Relaxed structures: F-43m ZnS(110) on Pnma CaSnO3(100)

2 cells of ZnS(110) on 1 of CaSnO3(100), with [001] along [001]; the film is strained by +3.8% and +2.6% in the plane and −1.9% along its normal. The learned potential PET-MAD placed the film on the substrate, for up to three pairs of terminations. DFT then relaxed up to 6 Å on each side of the interface, with the rest of the substrate held and the rest of the film rigid, and the same atoms of each slab alone.

The interface (14 Ca, 42 O, 20 S, 14 Sn and 20 Zn atoms), relaxed in r2SCAN+rVV10:
110
Lattice="5.5101 0 0 0 7.8854 0 0 0 51.2" pbc="T T F"
O 3.823 0.141 6.827
O 3.823 3.803 6.826
O 0.665 1.971 7.485
Ca 2.985 5.915 7.463
Ca 2.873 1.973 7.847
Sn 5.473 0.09 7.871
Sn 5.473 3.852 7.87
O 5.249 5.913 7.912
O 1.73 4.329 8.815
O 1.729 7.498 8.816
O 4.532 0.382 9.628
O 4.531 3.558 9.625
O 2.195 1.971 10.338
Ca 0.1 5.914 10.314
Sn 2.762 0.019 10.586
Sn 2.761 3.922 10.586
O 3.309 5.913 10.751
Ca 5.467 1.971 10.981
O 1.115 4.371 11.757
O 1.115 7.458 11.757
O 3.842 0.425 12.31
O 3.842 3.517 12.31
Ca 2.678 5.914 13.146
O 0.57 1.971 13.234
Sn 0 0 13.452
Sn 0 3.943 13.452
O 4.94 5.914 13.669
Ca 2.832 1.971 13.758
O 1.668 4.368 14.593
O 1.668 7.46 14.593
O 4.423 0.425 15.152
O 4.423 3.517 15.152
Ca 0.077 5.914 15.987
O 2.185 1.971 16.075
Sn 2.755 0 16.293
Sn 2.755 3.943 16.293
O 3.325 5.914 16.511
Ca 5.433 1.971 16.599
O 1.087 4.368 17.434
O 1.087 7.46 17.434
O 3.842 0.425 17.993
O 3.842 3.517 17.993
Ca 2.678 5.914 18.828
O 0.57 1.971 18.917
Sn 0 0 19.134
Sn 0 3.943 19.134
Ca 2.832 1.971 19.44
O 4.94 5.914 19.352
O 1.668 4.368 20.275
O 1.668 7.46 20.275
O 4.395 0.397 20.84
O 4.395 3.545 20.84
Ca 0.03 5.914 21.618
O 2.305 1.971 21.755
Ca 0.067 1.971 22.044
Sn 2.744 3.969 22.024
Sn 2.744 7.859 22.024
O 3.276 5.914 22.203
O 0.922 4.235 22.887
O 0.921 7.592 22.886
O 3.537 0.337 23.947
O 3.537 3.605 23.948
O 0.348 1.971 24.363
Sn 5.425 3.967 24.578
O 4.914 5.913 24.622
Sn 5.425 7.86 24.578
Ca 2.662 5.912 25.118
Ca 2.461 1.969 25.356
O 1.333 4.077 25.97
O 1.334 7.745 25.969
S 4.481 1.962 27.433
S 4.354 5.905 27.571
Zn 0.267 4.026 27.669
Zn 0.267 7.784 27.668
Zn 3.098 1.96 29.343
S 1.739 0.002 29.434
S 1.739 3.919 29.435
Zn 3.045 5.903 29.455
Zn 0.294 -0.001 31.287
S 4.471 1.959 31.255
Zn 0.294 3.919 31.287
S 4.493 5.902 31.296
Zn 3.058 1.959 33.139
S 1.727 3.931 33.139
Zn 3.058 5.902 33.139
S 1.727 7.873 33.139
S 4.482 1.959 35
Zn 0.303 3.931 35.001
S 4.482 5.902 35
Zn 0.303 7.873 35.001
Zn 3.058 1.959 36.863
S 1.727 3.931 36.862
Zn 3.058 5.902 36.863
S 1.727 7.873 36.862
S 4.482 1.959 38.724
Zn 0.303 3.931 38.725
S 4.482 5.902 38.724
Zn 0.303 7.873 38.725
Zn 3.048 1.966 40.561
S 1.711 3.938 40.599
Zn 3.048 5.909 40.561
S 1.711 7.88 40.599
S 4.48 1.971 42.444
S 4.48 5.914 42.444
Zn 0.295 0 42.514
Zn 0.295 3.943 42.514
Zn 2.67 1.976 43.857
Zn 2.67 5.919 43.857
S 1.663 0.004 44.383
S 1.663 3.947 44.383

The strained slab of F-43m ZnS(110) alone (20 S and 20 Zn atoms), relaxed in r2SCAN+rVV10:
40
Lattice="5.5101 0 0 0 7.8854 0 0 0 30.24" pbc="T T F"
S 4.39 1.958 6.668
S 4.391 5.901 6.668
Zn 5.401 3.931 7.191
Zn 5.4 7.874 7.192
Zn 3.028 1.957 8.538
Zn 3.027 5.9 8.537
S 1.699 3.928 8.607
S 1.699 7.872 8.607
S 4.442 1.955 10.456
Zn 0.27 3.926 10.489
S 4.441 5.898 10.455
Zn 0.27 7.869 10.489
Zn 3.036 1.952 12.329
S 1.705 3.923 12.328
Zn 3.036 5.895 12.329
S 1.705 7.866 12.328
S 4.46 1.952 14.19
Zn 0.281 3.923 14.19
S 4.46 5.895 14.19
Zn 0.281 7.866 14.19
Zn 3.036 1.952 16.052
S 1.705 3.923 16.051
Zn 3.036 5.895 16.052
S 1.705 7.866 16.051
S 4.46 1.952 17.913
Zn 0.281 3.923 17.914
S 4.46 5.895 17.913
Zn 0.281 7.866 17.914
Zn 3.026 1.959 19.75
S 1.689 3.93 19.788
Zn 3.026 5.902 19.75
S 1.689 7.873 19.788
S 4.458 1.964 21.633
S 4.458 5.907 21.633
Zn 0.273 3.936 21.704
Zn 0.273 7.878 21.704
Zn 2.648 1.969 23.046
Zn 2.648 5.912 23.046
S 1.641 3.939 23.572
S 1.641 7.882 23.572
